Relaxed structures from a DFT study of these cases:
- bis(ethylcyclopentadienyl)ruthenium adsorbed on a full inhibitor layer of butanal (bound by butanal → C4H7O* + ½ H2; 4.0 per nm²) on bare W(110)
- the reaction Ru(EtCp)2 → C14H17Ru* + H* (by C-H scission; Ru(EtCp)2 = bis(ethylcyclopentadienyl)ruthenium) at a full inhibitor layer of butanal (bound by butanal → C4H7O* + ½ H2; 4.0 per nm²) on bare W(110)
- the reaction [C4H7O]* + Ru(EtCp)2 → EtCp* + [C4H7O]Ru(EtCp)* (Ru(EtCp)2 = bis(ethylcyclopentadienyl)ruthenium) at a full inhibitor layer of butanal (bound by butanal → C4H7O* + ½ H2; 4.0 per nm²) on bare W(110)
- the reaction Ru(EtCp)2 → Ru(EtCp)* + EtCp* (Ru(EtCp)2 = bis(ethylcyclopentadienyl)ruthenium) at a full inhibitor layer of butanal (bound by butanal → C4H7O* + ½ H2; 4.0 per nm²) on bare W(110)
- bis(ethylcyclopentadienyl)ruthenium adsorbed on a full inhibitor layer of butanal (bound by butanal → C4H7O* + ½ H2; 4.0 per nm²), less one molecule per cell, on bare W(110)
- the reaction Ru(EtCp)2 → C14H17Ru* + H* (by C-H scission; Ru(EtCp)2 = bis(ethylcyclopentadienyl)ruthenium) at a full inhibitor layer of butanal (bound by butanal → C4H7O* + ½ H2; 4.0 per nm²), less one molecule per cell, on bare W(110)

They can include metastable forms and reference structures, such as a clean host or a free molecule. Learned potentials proposed many of the starting structures, and made any amorphous part.

A slab (C38H60O6RuW84), relaxed in r2SCAN+rVV10 with the first 42 atoms held:
189
Lattice="12.9382 0 0 -5.9863 11.47 0 0 0 30" pbc="T T F"
W 3.862 0.273 6
W 11.586 0.819 6
W 6.373 1.365 6
W 1.159 1.912 6
W 8.883 2.458 6
W 3.669 3.004 6
W -1.545 3.55 6
W 6.179 4.096 6
W 0.965 4.643 6
W 8.69 5.189 6
W 3.476 5.735 6
W -1.738 6.281 6
W 5.986 6.827 6
W 0.772 7.374 6
W 8.497 7.92 6
W 3.283 8.466 6
W -1.931 9.012 6
W 5.793 9.558 6
W 0.579 10.104 6
W -4.635 10.651 6
W 3.09 11.197 6
W 0 0 8.235
W 7.724 0.546 8.235
W 2.51 1.092 8.235
W 10.235 1.639 8.235
W 5.021 2.185 8.235
W -0.193 2.731 8.235
W 7.531 3.277 8.235
W 2.317 3.823 8.235
W 10.042 4.37 8.235
W 4.828 4.916 8.235
W -0.386 5.462 8.235
W 7.338 6.008 8.235
W 2.124 6.554 8.235
W -3.09 7.101 8.235
W 4.635 7.647 8.235
W -0.579 8.193 8.235
W 7.145 8.739 8.235
W 1.931 9.285 8.235
W -3.283 9.832 8.235
W 4.441 10.378 8.235
W -0.772 10.924 8.235
W 6.371 1.358 10.41
W 8.689 5.18 10.409
W 0.77 7.381 10.45
W -1.932 9.004 10.41
W 3.088 11.204 10.45
W 3.862 0.263 10.489
W 11.584 0.826 10.469
W 1.166 1.899 10.488
W 8.875 2.466 10.474
W 3.655 3.001 10.509
W -1.545 3.557 10.452
W 6.18 4.086 10.489
W 0.964 4.648 10.469
W 3.484 5.72 10.487
W -1.747 6.289 10.474
W 5.972 6.824 10.51
W 8.498 7.91 10.489
W 3.28 8.472 10.469
W 5.802 9.544 10.486
W 0.57 10.112 10.473
W -4.65 10.647 10.509
W 10.236 1.637 12.556
W 4.996 2.152 12.635
W 7.536 3.259 12.567
W -0.386 5.463 12.554
W 7.317 5.973 12.634
W -3.085 7.085 12.568
W 4.59 7.643 12.647
W 1.93 9.281 12.554
W -3.303 9.793 12.638
W -0.768 10.906 12.567
W 6.905 11.468 12.644
W 2.278 3.821 12.652
W 7.699 0.541 12.761
W 2.5 1.073 12.823
W -0.2 2.771 12.767
W 10.014 4.364 12.765
W 4.814 4.891 12.835
W 2.113 6.588 12.753
W -0.605 8.187 12.772
W 7.129 8.717 12.833
W 4.43 10.414 12.754
O 1.183 0.42 14.363
C 9.441 0.434 14.44
O 3.506 4.229 14.393
C -1.181 4.273 14.429
C 1.153 8.075 14.445
O 5.812 8.06 14.38
C 4.464 3.252 14.634
H -0.643 5.256 14.634
C 6.348 5.681 14.638
C 6.767 7.081 14.624
H 1.688 9.056 14.646
C -4.297 9.516 14.633
C -3.854 10.908 14.62
O 8.083 0.587 14.695
H 9.988 1.408 14.652
C 4.037 1.852 14.652
O 10.399 4.423 14.695
O -0.206 8.217 14.704
H 7.539 9.548 14.822
H 2.952 1.846 14.901
H 5.253 5.684 14.855
C 1.898 6.906 14.942
C 4.177 10.721 14.939
C -0.44 3.112 14.957
H 7.148 3.777 15.342
H -3.553 7.603 15.345
H 3.46 10 15.338
H -1.131 11.397 15.265
H -1.151 2.381 15.353
H 5.16 3.546 15.412
H 1.209 6.167 15.36
H 7.455 7.37 15.408
H -3.168 11.198 15.411
H 5.924 1.28 15.489
H 1.596 3.667 15.527
H 3.768 7.853 15.455
H 11.992 0.212 15.555
C 4.877 0.981 15.59
C 7.141 4.838 15.64
H 8.192 5.141 15.596
C -3.565 8.657 15.661
H -2.51 8.953 15.679
C 3.042 7.171 15.904
C 5.285 10.96 15.948
C 0.647 3.401 15.996
H 3.569 6.226 16.075
H 5.831 10.022 16.088
H 1.101 1.326 16.446
H 0.35 4.281 16.582
H -1.851 6.794 16.628
C 0.844 2.247 16.97
H 7.68 8.635 17.036
C 4.462 1.082 17.057
C 6.624 4.989 17.07
H 2.101 8.722 17.103
C -4.176 8.791 17.057
H 3.438 0.735 17.216
H 10.227 0.941 17.187
H 10.943 3.67 17.236
H 5.577 4.685 17.156
H -0.444 5.986 17.248
C 2.572 7.744 17.239
C 4.745 11.445 17.293
H 4.511 2.119 17.402
H 6.688 6.032 17.393
H -0.076 2.067 17.531
H -4.005 9.793 17.461
C -1.343 6.527 17.562
H -0.324 8.425 17.647
H 5.124 0.485 17.688
H 1.637 2.473 17.687
H 1.834 7.089 17.706
H -3.751 8.063 17.75
H 4.017 10.738 17.699
H 7.217 4.393 17.765
H 3.406 7.868 17.935
H 11.532 0.096 18.027
C 10.486 4.218 18.047
C -2.22 5.6 18.345
C -0.929 7.794 18.298
H 1.339 4.728 18.535
H -1.793 8.379 18.618
H 9.148 2.694 18.998
C 9.526 3.705 18.972
H -0.346 7.552 19.19
H 3.706 4.91 19.27
C -3.05 5.931 19.467
C 1.556 4.966 19.581
H 1.527 6.055 19.663
H 0.343 2.261 19.782
H 3.019 3.377 19.823
C 2.958 4.462 19.929
C 9.154 4.767 19.852
H -3.104 6.895 19.951
Ru -1.66 4.372 20.077
C 0.02 3.038 20.457
C 0.493 4.391 20.461
H 8.446 4.703 20.664
H 3.22 4.709 20.96
C -0.941 2.89 21.503
C -0.186 5.069 21.523
H 11.462 1.985 21.749
H -0.049 6.108 21.788
C -1.07 4.149 22.163
H -1.722 4.366 22.995

A slab (C38H60O6RuW84), relaxed in r2SCAN+rVV10 with the first 42 atoms held:
189
Lattice="12.9382 0 0 -5.9863 11.47 0 0 0 30" pbc="T T F"
W 3.862 0.273 6
W 11.586 0.819 6
W 6.373 1.365 6
W 1.159 1.912 6
W 8.883 2.458 6
W 3.669 3.004 6
W -1.545 3.55 6
W 6.179 4.096 6
W 0.965 4.643 6
W 8.69 5.189 6
W 3.476 5.735 6
W -1.738 6.281 6
W 5.986 6.827 6
W 0.772 7.374 6
W 8.497 7.92 6
W 3.283 8.466 6
W -1.931 9.012 6
W 5.793 9.558 6
W 0.579 10.104 6
W -4.635 10.651 6
W 3.09 11.197 6
W 0 0 8.235
W 7.724 0.546 8.235
W 2.51 1.092 8.235
W 10.235 1.639 8.235
W 5.021 2.185 8.235
W -0.193 2.731 8.235
W 7.531 3.277 8.235
W 2.317 3.823 8.235
W 10.042 4.37 8.235
W 4.828 4.916 8.235
W -0.386 5.462 8.235
W 7.338 6.008 8.235
W 2.124 6.554 8.235
W -3.09 7.101 8.235
W 4.635 7.647 8.235
W -0.579 8.193 8.235
W 7.145 8.739 8.235
W 1.931 9.285 8.235
W -3.283 9.832 8.235
W 4.441 10.378 8.235
W -0.772 10.924 8.235
W 6.371 1.358 10.41
W 8.689 5.181 10.409
W -1.932 9.004 10.41
W 3.088 11.204 10.45
W 3.862 0.263 10.488
W 11.584 0.827 10.47
W 1.167 1.899 10.489
W 8.875 2.466 10.474
W 3.655 3.001 10.51
W -1.545 3.557 10.453
W 6.18 4.086 10.489
W 0.964 4.648 10.47
W 3.485 5.72 10.487
W -1.746 6.289 10.474
W 5.972 6.824 10.51
W 0.77 7.381 10.45
W 8.498 7.91 10.489
W 3.28 8.472 10.469
W 5.802 9.544 10.486
W 0.57 10.112 10.474
W -4.65 10.648 10.509
W 10.236 1.637 12.556
W 4.996 2.153 12.636
W 7.535 3.26 12.567
W -0.386 5.463 12.554
W 7.317 5.974 12.634
W -3.085 7.085 12.568
W 4.59 7.644 12.647
W 1.929 9.281 12.554
W -3.304 9.794 12.638
W -0.768 10.907 12.568
W 6.905 11.469 12.644
W 2.278 3.822 12.653
W 7.699 0.542 12.762
W 2.501 1.073 12.824
W -0.2 2.771 12.767
W 10.014 4.365 12.766
W 4.815 4.891 12.835
W 2.113 6.589 12.753
W -0.605 8.187 12.773
W 7.13 8.717 12.833
W 4.43 10.415 12.754
O 1.183 0.422 14.364
C 9.441 0.433 14.442
O 3.507 4.232 14.393
C -1.18 4.272 14.431
C 1.153 8.074 14.446
O 5.812 8.062 14.381
C 4.466 3.255 14.634
H -0.644 5.254 14.639
C 6.35 5.683 14.639
C 6.769 7.084 14.623
H 1.688 9.055 14.65
C -4.295 9.518 14.634
C -3.852 10.911 14.62
O 8.083 0.584 14.695
H 9.987 1.406 14.656
C 4.039 1.854 14.654
O 10.399 4.42 14.695
O -0.207 8.215 14.704
H 7.543 9.548 14.827
H 2.955 1.848 14.903
H 5.257 5.686 14.859
C 1.896 6.903 14.942
C 4.177 10.719 14.939
C -0.44 3.109 14.957
H 7.153 3.78 15.341
H -3.546 7.606 15.346
H 3.459 9.997 15.337
H -1.128 11.401 15.27
H -1.152 2.38 15.354
H 5.163 3.549 15.412
H 1.205 6.166 15.36
H 7.457 7.374 15.408
H -3.167 11.202 15.411
H 5.926 1.285 15.492
H 1.601 3.651 15.524
H 3.769 7.845 15.455
H 11.992 0.209 15.558
C 4.88 0.985 15.594
C 7.147 4.841 15.638
H 8.198 5.145 15.59
C -3.557 8.661 15.66
H -2.503 8.957 15.672
C 3.042 7.164 15.904
C 5.283 10.957 15.95
C 0.65 3.394 15.994
H 3.567 6.217 16.071
H 5.829 10.019 16.091
H 1.086 1.316 16.451
H 0.361 4.279 16.578
H -1.837 6.811 16.664
C 0.84 2.242 16.972
H 7.698 8.622 17.047
C 4.464 1.088 17.06
C 6.635 4.992 17.07
H 2.107 8.713 17.109
C -4.161 8.796 17.059
H 3.441 0.738 17.22
H 10.222 0.938 17.185
H 10.97 3.672 17.231
H 5.59 4.681 17.16
C 2.576 7.733 17.242
H -0.429 5.991 17.268
C 4.741 11.443 17.294
H 4.508 2.126 17.402
H 6.693 6.036 17.39
H -0.079 2.075 17.539
H -4.003 9.804 17.453
C -1.328 6.527 17.592
H 5.129 0.497 17.693
H 1.639 2.464 17.684
H 1.839 7.078 17.709
H -0.304 8.421 17.715
H 4.013 10.735 17.699
H 7.234 4.401 17.764
H -3.718 8.082 17.754
H 3.413 7.854 17.935
H 11.527 0.096 18.029
C 10.512 4.208 18.049
C -2.202 5.587 18.362
C -0.913 7.779 18.352
H 1.374 4.694 18.541
H -1.776 8.362 18.679
H 9.18 2.666 18.98
C 9.555 3.679 18.967
H -0.335 7.519 19.241
H 3.74 4.871 19.291
C -3.036 5.902 19.486
C 1.588 4.932 19.587
H 1.561 6.022 19.668
H 0.372 2.23 19.785
H 3.045 3.339 19.839
C 2.986 4.425 19.944
C 9.175 4.729 19.857
H -3.102 6.861 19.975
Ru -1.635 4.344 20.083
C 0.047 3.008 20.459
C 0.521 4.36 20.464
H 8.462 4.654 20.663
H 3.241 4.671 20.976
C -0.911 2.858 21.507
C -0.154 5.037 21.529
H 11.496 1.953 21.756
H -0.01 6.072 21.8
C -1.037 4.116 22.169
H -1.681 4.331 23.007

A slab (C38H60O6RuW84), relaxed in r2SCAN+rVV10 with the first 42 atoms held:
189
Lattice="12.9382 0 0 -5.9863 11.47 0 0 0 30" pbc="T T F"
W 3.862 0.273 6
W 11.586 0.819 6
W 6.373 1.365 6
W 1.159 1.912 6
W 8.883 2.458 6
W 3.669 3.004 6
W -1.545 3.55 6
W 6.179 4.096 6
W 0.965 4.643 6
W 8.69 5.189 6
W 3.476 5.735 6
W -1.738 6.281 6
W 5.986 6.827 6
W 0.772 7.374 6
W 8.497 7.92 6
W 3.283 8.466 6
W -1.931 9.012 6
W 5.793 9.558 6
W 0.579 10.104 6
W -4.635 10.651 6
W 3.09 11.197 6
W 0 0 8.235
W 7.724 0.546 8.235
W 2.51 1.092 8.235
W 10.235 1.639 8.235
W 5.021 2.185 8.235
W -0.193 2.731 8.235
W 7.531 3.277 8.235
W 2.317 3.823 8.235
W 10.042 4.37 8.235
W 4.828 4.916 8.235
W -0.386 5.462 8.235
W 7.338 6.008 8.235
W 2.124 6.554 8.235
W -3.09 7.101 8.235
W 4.635 7.647 8.235
W -0.579 8.193 8.235
W 7.145 8.739 8.235
W 1.931 9.285 8.235
W -3.283 9.832 8.235
W 4.441 10.378 8.235
W -0.772 10.924 8.235
W 6.37 1.391 10.428
W 8.685 5.165 10.436
W -1.93 9.005 10.405
W 5.827 9.526 10.449
W 3.863 0.269 10.48
W 11.577 0.827 10.46
W 1.16 1.895 10.478
W 8.883 2.472 10.495
W 3.656 3.005 10.513
W -1.55 3.552 10.463
W 6.174 4.094 10.496
W 0.965 4.655 10.459
W 3.48 5.728 10.479
W -1.741 6.296 10.467
W 5.977 6.811 10.503
W 0.776 7.396 10.454
W 8.503 7.896 10.479
W 3.276 8.476 10.484
W 0.575 10.104 10.486
W -4.644 10.648 10.492
W 3.071 11.208 10.466
W -0.383 5.481 12.535
W 12.917 0.004 12.631
W 10.256 1.533 12.607
W 2.237 3.823 12.611
W -3.084 7.092 12.553
W 4.608 7.612 12.617
W 1.929 9.313 12.643
W -3.306 9.809 12.619
W -0.823 10.91 12.561
W 7.584 0.597 12.684
W 4.954 2.151 12.656
W 7.583 3.223 12.716
W 7.309 5.929 12.684
W 4.558 10.38 12.654
W 2.462 1.08 12.827
W -0.22 2.775 12.75
W 10.052 4.408 12.768
W 4.802 4.899 12.833
W 2.126 6.648 12.768
W -0.59 8.212 12.781
W 7.168 8.679 12.798
H 9.311 2.876 13.568
O 2.223 10.797 14.227
O 3.407 4.286 14.339
O 5.812 8.152 14.337
O 1.158 0.377 14.384
C -1.18 4.337 14.449
C 3.54 11.331 14.359
C 1.088 7.99 14.548
C 3.894 1.901 14.649
C 4.338 3.299 14.621
H -0.561 5.282 14.59
C 6.747 7.159 14.58
C -4.273 9.468 14.621
C -3.86 10.872 14.608
H 2.774 1.97 14.731
C 7.448 2.146 14.734
O 10.447 4.585 14.738
C 6.25 5.787 14.695
O -0.302 8.098 14.713
H 9.544 0.85 14.825
H 7.093 1.104 14.839
H 5.132 5.876 14.759
C -0.492 3.123 14.929
H 1.58 8.899 14.924
H 7.584 9.456 14.866
C 4.502 10.397 14.898
H 6.522 2.668 14.964
C 1.78 6.754 14.954
H 4.044 9.442 15.143
H -1.231 2.423 15.335
H 1.059 6.018 15.306
H -3.46 7.549 15.259
H 4.985 3.6 15.444
H 7.437 7.444 15.368
H -3.17 11.158 15.387
H 1.396 3.996 15.48
H -2.39 8.903 15.473
H 4.592 0.037 15.564
H 3.665 7.58 15.624
C -3.438 8.607 15.571
H 6.511 10.867 15.614
C 4.461 1.095 15.824
H 9.438 2.107 15.77
C 8.402 2.406 15.934
C 0.658 3.309 15.9
H 5.466 1.448 16.044
H 1.164 2.347 16.016
H 6.679 4.107 16.013
C 6.798 5.182 15.982
H 7.878 5.365 15.993
C 2.881 6.91 15.99
C 5.48 10.86 15.965
H 8.496 3.471 16.119
H 3.353 5.932 16.119
H 11.253 0.435 16.228
H 5.549 8.94 16.948
H 2.654 11.09 16.869
H 2.596 0.938 16.969
C -3.864 8.729 17.033
C 3.633 1.26 17.098
C 7.86 1.701 17.14
H -0.336 4.756 17.184
C 6.152 5.775 17.235
H 6.122 6.866 17.197
H 1.916 8.406 17.239
H 8.041 8.407 17.186
C 5.394 9.988 17.214
C 0.209 3.81 17.27
C 2.363 7.412 17.337
C 8.028 0.307 17.434
H 3.608 2.312 17.4
H 5.122 5.428 17.351
H -3.794 9.767 17.369
H -0.454 3.087 17.746
H 1.595 6.744 17.734
H -3.222 8.123 17.676
H 4.415 10.07 17.693
H 4.072 0.688 17.916
H 1.061 3.972 17.936
H 6.155 10.266 17.948
C 6.933 2.22 18.107
H 6.707 5.491 18.132
H 3.17 7.481 18.072
H 6.585 3.24 18.165
C 1.248 11.447 18.573
H 11.562 1.09 18.733
H 10.643 3.636 18.791
C 6.558 1.163 18.994
H 1.174 10.474 19.035
Ru 8.697 1.501 19.139
C 10.853 1.497 19.439
C 10.374 2.844 19.472
H 5.881 1.248 19.83
H 4.646 10.208 20.012
C 10.236 0.768 20.508
C 9.46 2.956 20.564
H 8.925 3.848 20.853
C 4.538 10.827 20.906
C 9.381 1.682 21.203
H 6.674 11.081 21.2
H 3.683 10.43 21.46
C 5.806 10.722 21.757
H 8.773 1.438 22.061
H 5.996 9.689 22.054
H 5.719 11.327 22.661

A slab (C38H60O6RuW84), relaxed in r2SCAN+rVV10 with the first 42 atoms held:
189
Lattice="12.9382 0 0 -5.9863 11.47 0 0 0 30" pbc="T T F"
W 3.862 0.273 6
W 11.586 0.819 6
W 6.373 1.365 6
W 1.159 1.912 6
W 8.883 2.458 6
W 3.669 3.004 6
W -1.545 3.55 6
W 6.179 4.096 6
W 0.965 4.643 6
W 8.69 5.189 6
W 3.476 5.735 6
W -1.738 6.281 6
W 5.986 6.827 6
W 0.772 7.374 6
W 8.497 7.92 6
W 3.283 8.466 6
W -1.931 9.012 6
W 5.793 9.558 6
W 0.579 10.104 6
W -4.635 10.651 6
W 3.09 11.197 6
W 0 0 8.235
W 7.724 0.546 8.235
W 2.51 1.092 8.235
W 10.235 1.639 8.235
W 5.021 2.185 8.235
W -0.193 2.731 8.235
W 7.531 3.277 8.235
W 2.317 3.823 8.235
W 10.042 4.37 8.235
W 4.828 4.916 8.235
W -0.386 5.462 8.235
W 7.338 6.008 8.235
W 2.124 6.554 8.235
W -3.09 7.101 8.235
W 4.635 7.647 8.235
W -0.579 8.193 8.235
W 7.145 8.739 8.235
W 1.931 9.285 8.235
W -3.283 9.832 8.235
W 4.441 10.378 8.235
W -0.772 10.924 8.235
W 6.388 1.38 10.448
W 8.686 5.163 10.425
W -1.932 9.018 10.39
W 3.864 0.272 10.475
W 11.582 0.838 10.468
W 1.164 1.902 10.489
W 8.887 2.472 10.481
W 3.659 3.006 10.505
W -1.541 3.565 10.475
W 6.178 4.092 10.487
W 0.957 4.663 10.498
W 3.49 5.724 10.471
W -1.745 6.264 10.483
W 5.978 6.812 10.498
W 0.765 7.394 10.457
W 8.498 7.894 10.472
W 3.271 8.48 10.486
W 5.819 9.539 10.455
W 0.588 10.124 10.479
W -4.644 10.65 10.485
W 3.075 11.199 10.471
W -3.129 7.061 12.532
W 10.222 1.601 12.567
W 4.964 2.146 12.631
W 2.279 3.81 12.637
W -0.393 5.519 12.645
W 4.615 7.629 12.614
W -0.635 8.27 12.594
W -3.304 9.804 12.611
W -0.824 10.91 12.565
W 6.937 11.43 12.624
W 7.68 0.571 12.721
W 7.621 3.226 12.683
W 7.309 5.917 12.676
W 2.199 6.635 12.737
W 1.859 9.255 12.691
W 4.492 10.39 12.675
W 2.476 1.087 12.823
W -0.176 2.847 12.792
W 10.038 4.373 12.815
W 4.812 4.893 12.835
W 7.146 8.698 12.782
H 11.871 1.314 13.532
O -0.296 7.152 14.268
O 5.84 8.138 14.337
O 1.999 10.632 14.331
O 1.171 0.364 14.377
O 3.476 4.242 14.369
C 1.049 7.62 14.482
C 3.294 11.123 14.537
C 3.964 1.858 14.645
C 4.414 3.254 14.624
C -1.139 4.197 14.56
C 6.777 7.145 14.572
C -4.231 9.461 14.616
C -3.836 10.87 14.593
C 7.593 2.154 14.707
O 10.417 4.321 14.734
C 6.288 5.774 14.706
H 7.179 1.137 14.835
H 2.847 1.924 14.755
H 5.176 5.847 14.802
H 6.682 2.722 14.904
H -0.638 5.128 14.877
C 1.929 6.537 14.931
H 7.63 9.429 14.867
C 4.332 10.212 14.904
H 9.295 0.601 15.049
C -0.435 2.994 15.011
H 1.066 8.549 15.06
H 3.96 9.216 15.111
H 1.338 5.674 15.231
H 7.483 7.438 15.341
H -3.414 7.545 15.259
H -1.139 2.251 15.389
H 5.078 3.544 15.437
H -3.14 11.165 15.363
H 1.492 3.808 15.548
H -2.343 8.902 15.454
H 6.373 10.656 15.513
H -1.316 11.44 15.497
H 3.752 7.497 15.623
C -3.39 8.604 15.565
C 4.564 1.026 15.782
H 9.56 2.062 15.768
C 8.531 2.391 15.926
H 7.971 5.346 15.931
C 5.361 10.698 15.913
H 5.58 1.366 15.969
C 0.727 3.156 15.971
H 6.767 4.097 16.013
C 6.89 5.171 15.971
C 2.977 6.82 15.987
H 11.173 0.291 16.132
H 1.196 2.176 16.083
H 8.647 3.453 16.106
H 3.481 5.87 16.185
H 2.736 0.873 16.985
C -3.815 8.74 17.027
H 5.449 8.832 16.995
H 2.65 11.061 16.954
C 3.783 1.171 17.088
C 7.943 1.718 17.136
C 6.305 5.778 17.247
H 6.282 6.868 17.201
H 1.956 8.354 17.151
H 8.084 8.435 17.174
C 5.312 9.895 17.209
C 0.304 3.674 17.342
H -0.177 4.653 17.263
C 2.395 7.362 17.292
H 3.79 2.214 17.418
H 5.28 5.438 17.414
H -3.731 9.779 17.356
C 8.044 0.326 17.476
H 1.611 6.702 17.674
H -3.188 8.128 17.679
H 4.355 10.012 17.722
H -0.405 2.991 17.81
H 4.236 0.569 17.877
H 6.103 10.205 17.897
H 1.163 3.775 18.011
C 7.027 2.302 18.077
H 6.726 3.337 18.106
H 6.899 5.5 18.121
H 3.169 7.451 18.059
C 7.22 0.063 18.611
H 11.595 1.066 18.773
H 10.727 3.631 18.861
C 6.592 1.29 18.988
H 1.113 10.578 19.1
Ru 8.738 1.528 19.159
C 10.889 1.478 19.48
C 10.436 2.834 19.527
H 5.906 1.43 19.81
H 4.678 10.196 20.013
C 10.246 0.745 20.532
C 9.512 2.948 20.611
H 8.991 3.846 20.907
C 4.517 10.794 20.913
C 9.4 1.666 21.229
H 6.629 11.049 21.349
H 3.63 10.387 21.406
C 5.731 10.666 21.837
H 8.777 1.421 22.077
H 5.91 9.624 22.109
H 5.583 11.238 22.755

A slab (C24H42O6W84), relaxed in r2SCAN+rVV10 with the first 42 atoms held:
156
Lattice="12.9382 0 0 -5.9863 11.47 0 0 0 25" pbc="T T F"
W 3.862 0.273 6
W 11.586 0.819 6
W 6.373 1.365 6
W 1.159 1.912 6
W 8.883 2.458 6
W 3.669 3.004 6
W -1.545 3.55 6
W 6.179 4.096 6
W 0.965 4.643 6
W 8.69 5.189 6
W 3.476 5.735 6
W -1.738 6.281 6
W 5.986 6.827 6
W 0.772 7.374 6
W 8.497 7.92 6
W 3.283 8.466 6
W -1.931 9.012 6
W 5.793 9.558 6
W 0.579 10.104 6
W -4.635 10.651 6
W 3.09 11.197 6
W 0 0 8.235
W 7.724 0.546 8.235
W 2.51 1.092 8.235
W 10.235 1.639 8.235
W 5.021 2.185 8.235
W -0.193 2.731 8.235
W 7.531 3.277 8.235
W 2.317 3.823 8.235
W 10.042 4.37 8.235
W 4.828 4.916 8.235
W -0.386 5.462 8.235
W 7.338 6.008 8.235
W 2.124 6.554 8.235
W -3.09 7.101 8.235
W 4.635 7.647 8.235
W -0.579 8.193 8.235
W 7.145 8.739 8.235
W 1.931 9.285 8.235
W -3.283 9.832 8.235
W 4.441 10.378 8.235
W -0.772 10.924 8.235
W 6.373 1.371 10.404
W 8.692 5.177 10.405
W -1.93 9.015 10.395
W 3.862 0.268 10.479
W 11.578 0.838 10.49
W 1.167 1.905 10.484
W 8.897 2.473 10.481
W 3.656 3.009 10.503
W -1.54 3.56 10.472
W 6.182 4.086 10.476
W 0.96 4.662 10.505
W 3.495 5.724 10.477
W -1.741 6.263 10.484
W 5.974 6.824 10.495
W 0.769 7.391 10.469
W 8.499 7.908 10.478
W 3.271 8.487 10.506
W 5.815 9.54 10.47
W 0.586 10.109 10.478
W -4.647 10.65 10.499
W 3.078 11.204 10.468
W -3.124 7.061 12.54
W 7.657 0.577 12.626
W 10.182 1.58 12.63
W 5.005 2.145 12.636
W 7.534 3.247 12.568
W 2.274 3.792 12.649
W 7.312 5.962 12.625
W 4.625 7.624 12.649
W -0.633 8.247 12.606
W -3.295 9.789 12.632
W -0.807 10.893 12.564
W 6.926 11.446 12.637
W -0.409 5.485 12.659
W 2.208 6.638 12.743
W 1.876 9.274 12.708
W 4.521 10.412 12.728
W 2.488 1.087 12.81
W -0.207 2.803 12.766
W 10.019 4.369 12.785
W 4.823 4.877 12.829
W 7.145 8.701 12.821
O -0.267 7.113 14.278
O 2.048 10.907 14.295
O 1.198 0.383 14.365
O 3.505 4.212 14.382
O 5.85 8.031 14.394
C -1.255 4.109 14.546
C 1.072 7.575 14.501
C 3.383 11.417 14.452
C 4.058 1.842 14.643
C 4.473 3.246 14.62
C 6.387 5.651 14.642
C 6.807 7.053 14.623
C -4.238 9.478 14.64
C -3.824 10.88 14.611
O 10.295 4.238 14.715
H 2.966 1.837 14.866
C -0.622 2.831 14.933
H -0.744 4.999 14.947
H 5.295 5.652 14.866
C 1.972 6.508 14.941
H 7.613 9.465 14.874
C 4.324 10.392 14.921
H 9.377 0.904 15.001
H 1.094 8.516 15.067
H 1.415 5.617 15.23
H 11.529 2.139 15.252
H 7.183 3.735 15.297
H -3.421 7.567 15.296
H 3.782 9.51 15.26
H -1.131 11.404 15.334
H 5.168 3.545 15.398
H 7.514 7.342 15.394
H -3.128 11.187 15.385
H 8.242 5.087 15.544
H -2.371 8.933 15.528
H 11.938 0.185 15.571
C 4.855 0.994 15.636
H 5.905 1.297 15.575
C 7.192 4.791 15.615
C -3.418 8.624 15.609
H 1.244 3.611 15.677
H 3.637 7.683 15.661
C 5.364 10.81 15.937
C 0.459 2.918 16
C 3.022 6.837 15.977
H 0.94 1.94 16.09
H 3.701 5.983 16.052
H 6.068 9.981 16.06
C 4.351 1.14 17.071
C 6.722 4.912 17.064
C -3.885 8.747 17.059
H 10.057 0.534 17.226
H 3.308 0.828 17.164
H 5.684 4.591 17.185
H 8.012 8.433 17.174
H -0.561 4.337 17.296
H 1.757 7.981 17.331
C 4.749 11.148 17.296
H 4.405 2.183 17.392
C -0.092 3.351 17.357
H 6.781 5.95 17.401
C 2.416 7.11 17.354
H -3.821 9.784 17.397
H -0.851 2.648 17.71
H 7.344 4.306 17.728
H 1.824 6.255 17.692
H -3.273 8.135 17.724
H 4.173 10.303 17.683
H 4.946 0.543 17.765
H 5.522 11.396 18.028
H 0.698 3.401 18.11
H 3.194 7.297 18.099
